Relaxed surfaces of CoRhHf2Sb2 (I-42d)

Miller indices refer to the conventional cell with roughly a = 6.2 Å, c = 12.3 Å. A slab's termination, or an adsorbate's site, needn't be the most stable one. Unless it was free, the lattice is the bulk crystal's, which may come from another functional.

A (110) slab (6 Co, 12 Hf, 6 Rh and 12 Sb atoms), relaxed in r2SCAN:
36
Lattice="7.5269 0 0 -2.4837 7.1053 0 0 0 25.9817" pbc="T T F"
Sb 6.36 0.923 7.323
Sb 1.332 4.318 7.41
Hf -1.21 6.14 7.646
Rh 3.731 0.008 7.667
Hf 3.803 2.682 7.699
Co 6.265 3.574 7.745
Hf 0.004 2.725 9.648
Co 2.562 3.528 9.73
Sb 4.974 4.431 9.734
Hf 2.476 6.206 9.686
Rh -2.471 7.093 9.725
Sb 2.502 0.945 9.789
Sb 1.29 4.492 11.841
Co 3.74 0.012 11.896
Sb 6.231 0.859 11.93
Hf 3.753 2.641 11.888
Rh 6.277 3.565 11.913
Hf -1.228 6.252 11.94
Hf 2.535 6.252 14.041
Co 7.504 0.012 14.086
Sb 2.468 0.859 14.052
Hf -0.01 2.641 14.094
Rh 2.513 3.565 14.069
Sb 5.054 4.492 14.141
Sb 6.265 0.945 16.192
Sb 1.211 4.431 16.248
Hf 3.767 2.725 16.333
Co -1.201 3.528 16.252
Hf -1.287 6.206 16.295
Rh 1.293 7.093 16.257
Co 2.502 3.574 18.237
Rh 7.495 0.008 18.314
Hf 0.039 2.682 18.283
Hf 2.554 6.14 18.336
Sb 5.096 4.318 18.572
Sb 2.597 0.923 18.659

A (001) slab (4 Co, 8 Hf, 4 Rh and 8 Sb atoms), relaxed in r2SCAN with the first 10 atoms held:
24
Lattice="6.1611 0 0 0 6.1611 0 0 0 27.2759" pbc="T T F"
Hf 1.58 1.54 12.103
Sb 4.557 1.54 12.103
Sb 1.604 4.621 12.103
Hf 4.581 4.621 12.103
Co 3.081 0 13.638
Rh 0 3.081 13.638
Sb 1.54 1.476 15.172
Hf 4.621 1.501 15.172
Hf 1.54 4.661 15.172
Sb 4.621 4.685 15.172
Co 0 3.081 7.916
Sb 1.663 1.482 8.899
Sb 4.499 4.679 8.899
Hf 4.64 1.673 9.125
Hf 1.521 4.488 9.125
Rh 0 0 10.59
Co 3.081 3.081 10.631
Co 0 0 16.66
Rh 3.081 3.081 16.692
Hf 1.532 1.449 18.164
Hf 4.629 4.712 18.164
Sb 4.768 1.619 18.35
Sb 1.394 4.542 18.35
Rh 3.081 0 19.538

A (102) slab (10 Co, 20 Hf, 10 Rh and 20 Sb atoms), relaxed in r2SCAN:
60
Lattice="6.1611 0 0 0 17.3935 0 0 0 23.7868" pbc="T T F"
Sb 4.686 4.494 7.313
Sb 4.766 0.004 7.368
Sb 4.624 8.705 7.395
Sb 4.719 12.931 7.422
Rh 3.041 2.236 7.632
Hf 1.598 4.472 7.64
Rh 3.027 15.179 7.629
Hf 1.526 0.009 7.68
Hf 1.618 8.697 7.669
Hf 1.541 12.947 7.693
Co 3.063 6.576 7.777
Co 3.054 10.825 7.781
Hf 4.575 2.15 9.648
Hf 4.618 15.201 9.608
Sb 1.494 2.155 9.749
Rh 0.012 4.357 9.72
Hf 4.535 6.535 9.723
Hf 4.582 10.899 9.683
Co 0.051 13.035 9.717
Sb 1.438 15.195 9.706
Co 0.053 17.388 9.687
Sb 1.556 6.541 9.803
Rh 0.014 8.699 9.759
Sb 1.503 10.892 9.758
Hf 1.535 0.017 11.816
Sb 4.607 0.041 11.799
Co 3.042 2.167 11.84
Rh 3.071 15.21 11.837
Hf 1.558 4.34 11.893
Sb 4.527 4.34 11.893
Co 3.042 6.513 11.946
Rh 3.071 10.864 11.949
Hf 1.515 13.037 11.893
Sb 4.691 13.037 11.893
Sb 4.607 8.64 11.988
Hf 1.535 8.663 11.971
Sb 1.556 2.139 13.983
Sb 1.494 6.526 14.038
Sb 1.503 15.182 14.028
Rh 0.014 17.375 14.028
Hf 4.535 2.146 14.063
Rh 0.012 4.323 14.067
Hf 4.575 6.53 14.139
Co 0.053 8.685 14.1
Sb 1.438 10.879 14.081
Co 0.051 13.039 14.069
Hf 4.582 15.174 14.104
Hf 4.618 10.873 14.179
Co 3.063 2.104 16.01
Co 3.054 15.249 16.006
Hf 1.598 4.209 16.147
Hf 1.526 8.671 16.107
Hf 1.541 13.127 16.094
Hf 1.618 17.377 16.118
Rh 3.041 6.444 16.155
Rh 3.027 10.895 16.158
Sb 4.766 8.676 16.419
Sb 4.719 13.143 16.365
Sb 4.624 17.369 16.392
Sb 4.686 4.186 16.473

A (101) slab (4 Co, 8 Hf, 4 Rh and 8 Sb atoms), relaxed in r2SCAN with the first 9 atoms held:
24
Lattice="6.1611 0 0 -3.0805 6.8676 0 0 0 25.3247" pbc="T T F"
Co 0 6.847 10.942
Hf -1.54 4.802 11.594
Sb 1.54 4.813 11.573
Rh 0 2.722 12.318
Sb 1.604 0.66 13.006
Hf 4.581 0.66 13.006
Rh 3.081 5.465 13.695
Hf 1.54 3.385 14.419
Sb 4.621 3.374 14.44
Sb 1.672 3.475 7.429
Hf -1.538 3.564 7.759
Rh -0.108 1.411 8.288
Hf 1.494 6.075 8.91
Sb -1.532 6.196 8.875
Co 3.128 4.107 9.619
Hf 1.531 2.044 10.212
Sb 4.512 2.003 10.295
Co 3.15 1.322 15.046
Sb 1.463 6.063 15.839
Hf -1.515 6.214 15.76
Co 0.023 3.994 16.284
Hf 4.704 1.979 16.962
Sb 1.72 2.163 17.218
Rh 0.066 0.093 17.67

A (112) slab (6 Co, 12 Hf, 6 Rh and 12 Sb atoms), relaxed in r2SCAN with the first 12 atoms held:
36
Lattice="7.5269 0 0 0 8.7131 0 0 0 23.9413" pbc="T T F"
Hf 2.496 0.028 11.098
Hf 6.259 2.15 11.098
Hf 2.528 4.328 11.053
Hf 6.292 6.563 11.053
Co 0 0 11.964
Co 3.763 2.178 11.964
Rh 0 4.357 11.964
Rh 3.763 6.535 11.964
Sb 5.041 0.045 12.815
Sb 1.277 2.133 12.815
Sb 4.989 4.311 12.889
Sb 1.225 6.58 12.889
Hf 1.321 2.263 7.576
Hf 4.989 4.422 7.592
Hf 1.226 6.47 7.592
Hf 5.085 8.629 7.576
Rh 6.295 2.181 8.376
Co 2.511 4.363 8.432
Co 6.274 6.528 8.432
Rh 2.531 8.71 8.376
Sb 3.763 2.219 9.321
Sb 0.016 4.398 9.269
Sb 3.779 6.494 9.269
Sb 0 8.673 9.321
Hf 3.766 2.199 14.636
Hf 0.003 8.693 14.636
Hf 7.513 4.376 14.661
Hf 3.749 6.516 14.661
Rh 5.018 0 15.518
Rh 1.255 2.178 15.518
Co 5.002 4.366 15.463
Co 1.239 6.526 15.463
Sb 2.539 4.419 16.247
Sb 6.303 6.473 16.247
Sb 6.217 2.258 16.286
Sb 2.453 8.633 16.286

A (100) slab (8 Co, 16 Hf, 8 Rh and 16 Sb atoms), relaxed in r2SCAN:
48
Lattice="6.1611 0 0 0 12.2759 0 0 0 27.3222" pbc="T T F"
Rh 3.09 9.175 7.759
Co 3.074 3.09 7.895
Sb 4.725 1.451 8.801
Sb 1.482 4.741 8.899
Sb 1.391 10.796 8.923
Sb 4.73 7.549 9.007
Hf 1.617 1.637 9.096
Hf 4.62 10.645 9.117
Hf 4.492 4.58 9.162
Hf 1.591 7.684 9.16
Rh 0.001 3.081 10.613
Co 3.07 6.142 10.634
Co 6.155 9.192 10.619
Rh 3.092 12.272 10.596
Hf 4.623 1.534 12.124
Hf 1.577 4.604 12.092
Sb 1.533 7.673 12.096
Hf 4.614 7.674 12.05
Hf 1.508 10.736 12.072
Sb 4.692 10.742 12.144
Sb 1.544 1.531 12.207
Sb 4.551 4.601 12.168
Co 0 0.006 13.647
Co 3.08 3.063 13.675
Rh 6.16 6.132 13.663
Rh 3.08 9.213 13.659
Sb 4.625 1.537 15.115
Hf 1.542 1.534 15.199
Sb 1.611 4.602 15.179
Hf 4.589 4.609 15.25
Sb 4.613 7.672 15.226
Sb 1.47 10.743 15.154
Hf 4.657 10.74 15.23
Hf 1.533 7.67 15.272
Rh 0.012 3.073 16.726
Co 3.075 6.152 16.703
Co 6.151 9.203 16.688
Rh 3.081 12.264 16.709
Hf 4.697 1.432 18.226
Hf 1.54 4.7 18.205
Hf 4.672 7.661 18.162
Hf 1.411 10.765 18.161
Sb 1.65 7.796 18.315
Sb 4.472 4.549 18.399
Sb 4.562 10.604 18.423
Sb 1.644 1.618 18.522
Co 6.155 12.255 19.427
Rh 0.01 6.17 19.563

A (103) slab (8 Co, 16 Hf, 8 Rh and 16 Sb atoms), relaxed in r2SCAN with the first 18 atoms held:
48
Lattice="6.1611 0 0 -3.0805 11.0942 0 0 0 28.1865" pbc="T T F"
Sb 1.604 1.264 11.739
Hf 4.581 1.264 11.739
Rh 0 3.396 12.165
Hf -1.54 5.561 12.569
Sb 1.54 5.581 12.556
Co 0 7.66 13.017
Hf -1.501 9.792 13.443
Sb 1.476 9.792 13.443
Co 3.081 0.83 13.869
Hf 1.54 2.929 14.317
Sb 4.621 2.909 14.331
Rh 3.081 5.094 14.721
Sb -1.476 7.226 15.147
Hf 1.501 7.226 15.147
Rh 3.081 9.358 15.574
Sb 1.54 0.449 15.964
Hf 4.621 0.429 15.978
Co 0 2.528 16.426
Sb 1.7 2.067 7.385
Hf 4.629 2.019 7.726
Rh -0.079 4.196 8.021
Sb 1.655 6.407 8.192
Hf -1.589 6.352 8.469
Rh -0.079 8.506 8.846
Sb 1.539 10.635 9.088
Hf -1.53 10.775 9.164
Co 3.129 1.71 9.659
Hf 1.544 3.851 9.975
Sb 4.529 3.828 10.088
Co 3.127 5.952 10.477
Hf 1.497 8.041 10.857
Sb -1.58 8.063 10.937
Rh 3.085 10.229 11.298
Sb 1.436 4.637 16.856
Hf 4.615 4.684 16.924
Co 0.052 6.783 17.262
Sb 1.521 8.872 17.679
Hf -1.552 8.873 17.759
Rh 0.049 11.047 18.095
Hf 1.48 2.025 18.526
Sb 4.651 2.172 18.625
Rh 3.001 4.298 18.914
Hf 1.532 6.463 19.297
Sb -1.439 6.405 19.547
Co 3.102 8.528 19.623
Hf 1.739 10.622 20.1
Co 0.086 1.39 20.428
Sb -1.398 10.493 20.477

A (111) slab (10 Co, 20 Hf, 10 Rh and 20 Sb atoms), relaxed in r2SCAN with the first 20 atoms held:
60
Lattice="8.7131 0 0 -4.3565 13.026 0 0 0 25.3332" pbc="T T F"
Co 2.178 2.164 11.119
Rh 6.535 2.164 11.119
Sb 4.311 3.625 11.59
Hf 2.15 10.132 11.606
Sb 0.045 3.595 11.675
Hf -2.15 10.113 11.659
Co 0 11.569 12.145
Rh 4.357 11.569 12.145
Sb 2.223 0.004 12.616
Hf 4.385 6.511 12.632
Hf -0.028 6.493 12.685
Sb 2.133 13 12.701
Co -2.178 7.948 13.172
Rh 2.178 7.948 13.172
Sb -0.045 9.409 13.642
Hf 2.15 2.891 13.659
Hf 6.563 2.872 13.711
Sb 4.402 9.379 13.728
Co 0 4.327 14.198
Rh 4.357 4.327 14.198
Hf 2.24 11.52 7.738
Hf -2.268 11.636 7.692
Rh -0.011 12.916 8.16
Co 4.358 12.873 8.24
Sb 6.614 1.498 8.353
Sb 2.11 1.549 8.476
Hf 4.297 7.876 8.627
Hf 0.084 7.974 8.588
Rh -2.172 9.367 9.047
Co 2.178 9.377 9.116
Hf 6.471 4.322 9.538
Hf 2.225 4.279 9.585
Sb 4.325 10.764 9.61
Sb 0.031 10.787 9.65
Rh 0 5.772 10.061
Co 4.354 5.781 10.106
Hf 0.041 0.717 10.563
Hf 4.317 0.702 10.59
Sb -2.22 7.181 10.623
Sb 2.221 7.198 10.577
Sb 6.578 5.758 14.632
Sb 2.136 5.732 14.67
Hf 0.024 12.334 14.738
Hf 4.333 12.33 14.751
Rh 2.182 0.702 15.216
Co 6.538 0.652 15.197
Hf -2.204 8.613 15.746
Sb -0.065 2.175 15.801
Hf 2.194 8.628 15.764
Sb 4.438 2.125 15.878
Co 4.347 10.062 16.207
Rh -0.003 10.086 16.258
Hf 0.054 4.957 16.601
Sb -2.264 11.458 16.639
Sb 2.243 11.526 16.592
Hf 4.286 4.993 16.689
Co 2.188 6.448 17.056
Rh 6.52 6.446 17.157
Sb 4.275 7.839 17.646
Sb 0.093 7.728 17.718

A (105) slab (10 Co, 20 Hf, 10 Rh and 20 Sb atoms), relaxed in r2SCAN with the first 23 atoms held:
60
Lattice="6.1611 0 0 -3.0805 16.5807 0 0 0 27.5441" pbc="T T F"
Hf -1.54 10.031 11.762
Sb 1.54 10.054 11.753
Co 3.081 5.134 12.061
Sb 1.604 0.273 12.347
Hf 4.581 0.273 12.347
Co 0 11.993 12.632
Hf 1.54 7.096 12.931
Sb 4.621 7.073 12.94
Rh 0 2.272 13.202
Hf -1.501 13.992 13.487
Sb 1.476 13.992 13.487
Rh 3.081 9.132 13.772
Sb 1.54 4.33 14.034
Hf 4.621 4.308 14.042
Co 0 15.991 14.342
Sb -1.476 11.131 14.627
Hf 1.501 11.131 14.627
Co 0 6.27 14.912
Hf 1.54 1.372 15.212
Sb 4.621 1.35 15.221
Rh 3.081 13.129 15.483
Hf -1.501 8.269 15.768
Sb 1.476 8.269 15.768
Co 0.098 0.081 7.886
Sb 1.771 1.981 8.181
Co 3.196 7.077 8.381
Hf 4.723 1.768 8.592
Sb -1.392 9.047 8.759
Hf 1.745 8.837 9.06
Rh -0.037 3.905 9.28
Sb 1.465 15.548 9.395
Hf -1.525 15.813 9.554
Sb 1.592 5.944 9.972
Co 3.091 10.796 9.963
Hf 4.58 6.054 10.108
Co 3.121 1.109 10.417
Sb -1.51 12.798 10.533
Hf 1.488 12.805 10.658
Rh 0.061 7.992 10.957
Hf 1.544 3.12 11.131
Sb 4.523 3.168 11.223
Rh 3.073 14.837 11.518
Rh 3.072 3.41 16.039
Sb -1.559 15.154 16.283
Hf 1.519 15.181 16.381
Co 0.059 10.277 16.57
Hf 1.455 5.424 16.865
Sb 4.666 5.437 16.999
Co 0.055 0.563 17.136
Hf -1.499 12.155 17.464
Sb 1.573 12.255 17.579
Rh 3.007 7.498 17.676
Hf 4.674 2.462 17.988
Sb 1.449 2.705 18.144
Rh -0.012 14.311 18.239
Hf 1.548 9.558 18.426
Sb -1.382 9.448 18.704
Hf -1.426 16.436 18.956
Sb 1.841 16.185 19.358
Rh 3.218 1.618 19.812
